Relaxed point defects in Cd3SiO5 (P4/nmm)

Each is one defect in a periodic cell, named by the atoms that it adds and removes. Nearby atoms may have rearranged, and its site needn't be the most stable one. Unless it was free, the lattice is the bulk crystal's, which may come from another functional.

Si in place of one Cd atom (Cd23O40Si9, charge +2), loosely relaxed in r2SCAN:
72
Lattice="0 0 -9.9943 6.8268 6.8268 -4.9971 6.8268 -6.8268 -4.9971" pbc="T T T"
O 12.079 -1.573 -17.989
Cd 10.294 -0.029 -17.482
Cd 10.12 -3.53 -17.385
Cd 10.256 3.358 -17.44
O 9.817 -1.757 -16.012
O 11.956 0.413 -15.924
Si 8.529 -1.857 -15.026
Cd 8.524 1.704 -14.739
O 6.779 -5.1 -14.276
O 8.55 -3.335 -14.203
O 6.408 1.714 -13.963
O 10.633 1.725 -13.962
O 8.531 -0.666 -13.912
O 8.519 4.114 -13.897
O 5.187 -1.769 -12.996
O 11.876 -1.769 -13.018
Cd 6.798 -3.385 -12.49
Cd 3.48 -0.103 -12.536
Cd 6.794 3.468 -12.485
Cd 6.822 6.821 -12.465
Cd 6.843 -0.003 -12.444
Cd 10.198 -0.003 -12.438
Cd 10.18 3.425 -12.44
O 8.531 1.69 -11.923
O 3.001 -1.7 -11.011
O 5.069 0.399 -10.991
O 11.979 0.4 -11.01
O 5.067 2.991 -11.013
O 5.158 -3.834 -10.941
O 7.244 -1.731 -10.946
O 9.824 -1.749 -10.94
O 7.24 5.128 -10.924
Cd 5.112 -1.71 -10.151
Cd 5.104 5.105 -10.177
Si 1.702 -1.547 -10.045
Si 4.97 1.702 -10.027
Si 5.121 -5.122 -9.943
Cd 8.515 -5.137 -9.915
Si 8.532 -1.734 -9.947
Si 1.721 1.719 -9.718
Cd 8.531 1.698 -9.741
O 1.727 -0.048 -9.276
O 3.494 1.721 -9.202
O 8.507 -3.047 -8.955
O 8.541 -0.419 -8.966
O 8.552 3.807 -8.963
O 6.432 -5.131 -8.942
O 6.163 1.707 -8.915
O 10.944 1.694 -8.901
O 5.055 -1.638 -8.002
Cd 6.701 6.701 -7.582
Cd 6.712 -3.337 -7.549
Cd 3.44 -0.029 -7.49
Cd 3.453 3.451 -7.493
Cd 6.826 0.019 -7.445
Cd 6.828 3.371 -7.436
O 1.671 1.669 -7.106
O 8.523 1.702 -6.927
O 5.127 -3.824 -6.015
O 7.225 -1.759 -5.995
O 7.226 5.152 -6.011
O 2.994 -1.67 -5.943
O 5.096 0.417 -5.949
O 5.082 2.998 -5.943
Si 5.28 -5.125 -5.051
Cd 5.118 -1.715 -5.149
Cd 5.116 5.117 -5.126
Si 1.706 -1.705 -4.943
Si 5.094 1.705 -4.95
O 3.78 1.684 -3.958
O 1.696 -0.394 -3.944
O 1.79 1.772 -1.362

One Cd vacancy (Cd47O80Si16, charge -2), relaxed in r2SCAN:
143
Lattice="-13.6536 0 0 0 -13.6536 0 -6.8268 -6.8268 9.9943" pbc="T T T"
Si -1.714 -5.126 0.004
Si -5.127 -1.713 0.004
Cd -5.138 -5.137 0.131
Cd -11.955 -11.954 0.212
Cd -5.095 -11.967 0.199
Cd -11.968 -5.095 0.199
O -11.783 -14.036 0.922
O -14.037 -11.782 0.922
O -5.089 -14.094 1.026
O -7.222 -11.956 0.971
O -2.978 -11.954 0.996
O -9.801 -11.906 0.987
O -11.906 -9.801 0.988
O -5.096 -9.823 0.977
O -11.957 -7.222 0.97
O -5.144 -7.241 0.991
O -3.031 -5.174 0.957
O -14.094 -5.087 1.027
O -9.823 -5.095 0.977
O -7.242 -5.142 0.992
O -11.955 -2.977 0.996
O -5.176 -3.031 0.957
O -1.967 -1.965 1.886
O -8.517 -8.516 1.954
O -1.775 -8.472 1.99
O -8.476 -1.771 1.99
Cd -3.235 -13.766 2.411
Cd -13.769 -3.232 2.409
Cd -6.825 -13.652 2.497
Cd -3.387 -10.262 2.499
Cd -10.156 -10.157 2.48
Cd -6.794 -10.249 2.509
Cd -3.402 -6.856 2.487
Cd -13.652 -6.825 2.496
Cd -10.249 -6.794 2.508
Cd -6.825 -6.824 2.497
Cd -3.494 -3.493 2.518
Cd -10.264 -3.387 2.5
Cd -6.858 -3.401 2.487
Cd -10.416 -13.537 2.586
Cd -13.535 -10.42 2.588
O -5.174 -11.88 3.006
O -11.877 -5.177 3.006
O -5.133 -5.134 3.043
O -11.683 -11.686 3.113
O -3.849 -15.397 4.011
O -10.672 -15.348 4.002
O -6.427 -15.346 4.024
O -8.56 -13.209 3.969
O -15.347 -10.672 4.001
O -8.474 -10.619 4.04
O -13.209 -8.562 3.967
O -3.826 -8.553 4.022
O -10.619 -8.475 4.04
O -6.408 -8.506 4.002
O -15.345 -6.427 4.025
O -8.506 -6.408 4.002
O -15.397 -3.848 4.01
O -8.553 -3.826 4.021
O -13.266 -15.521 4.074
O -15.519 -13.266 4.073
Cd -15.348 -15.348 4.784
Cd -8.554 -15.335 4.797
Cd -15.335 -8.554 4.797
Cd -8.511 -8.511 4.864
Si -11.969 -15.398 4.999
Si -5.123 -15.359 5.002
Si -15.398 -11.969 4.998
Si -8.523 -11.937 4.992
Si -11.938 -8.524 4.992
Si -5.123 -8.535 5.004
Si -15.359 -5.122 5.002
Si -8.535 -5.123 5.004
Cd -5.109 -11.954 5.143
Cd -11.955 -5.108 5.143
Cd -11.973 -11.973 5.196
Cd -5.116 -5.115 5.194
O -11.88 -16.669 6.035
O -5.14 -16.644 6.012
O -11.962 -14.094 5.99
O -5.107 -14.061 5.993
O -14.094 -11.96 5.989
O -7.23 -11.976 5.986
O -16.668 -11.879 6.034
O -9.811 -11.943 5.994
O -11.943 -9.811 5.994
O -5.155 -9.83 5.992
O -11.978 -7.23 5.985
O -5.118 -7.245 6.002
O -9.83 -5.155 5.991
O -16.644 -5.139 6.011
O -14.061 -5.105 5.993
O -7.245 -5.117 6.002
O -8.524 -15.33 6.95
O -15.332 -8.523 6.95
O -15.365 -15.363 6.973
O -8.529 -8.527 7.009
Cd -17.066 -17.065 7.494
Cd -13.643 -17.063 7.481
Cd -10.238 -17.066 7.494
Cd -6.834 -17.068 7.51
Cd -13.677 -13.677 7.462
Cd -10.218 -13.658 7.478
Cd -6.818 -13.659 7.497
Cd -17.064 -13.643 7.481
Cd -6.819 -10.258 7.514
Cd -17.066 -10.238 7.494
Cd -13.658 -10.219 7.477
Cd -10.239 -10.239 7.493
Cd -17.067 -6.834 7.509
Cd -13.659 -6.818 7.497
Cd -10.259 -6.819 7.513
Cd -6.801 -6.801 7.53
O -18.767 -18.768 8.017
O -11.953 -18.801 8.04
O -18.799 -11.953 8.04
O -11.95 -11.951 7.98
O -15.339 -17.488 8.977
O -8.598 -17.463 8.954
O -13.234 -15.362 8.99
O -6.417 -15.373 9
O -17.488 -15.34 8.977
O -10.648 -15.324 8.997
O -15.362 -13.233 8.991
O -8.501 -13.247 9.007
O -8.536 -10.666 8.995
O -15.324 -10.648 8.997
O -17.464 -8.598 8.955
O -13.248 -8.502 9.006
O -10.667 -8.537 8.994
O -6.385 -8.517 9.004
O -15.372 -6.417 8.999
O -8.517 -6.384 9.003
Cd -15.364 -15.364 9.797
Cd -8.525 -15.37 9.847
Cd -15.37 -8.525 9.847
Cd -8.507 -8.506 9.797
Si -15.355 -18.772 9.989
Si -8.509 -18.732 9.993
Si -18.772 -15.356 9.989
Si -11.942 -15.354 9.986
Si -15.355 -11.941 9.986
Si -18.733 -8.508 9.993
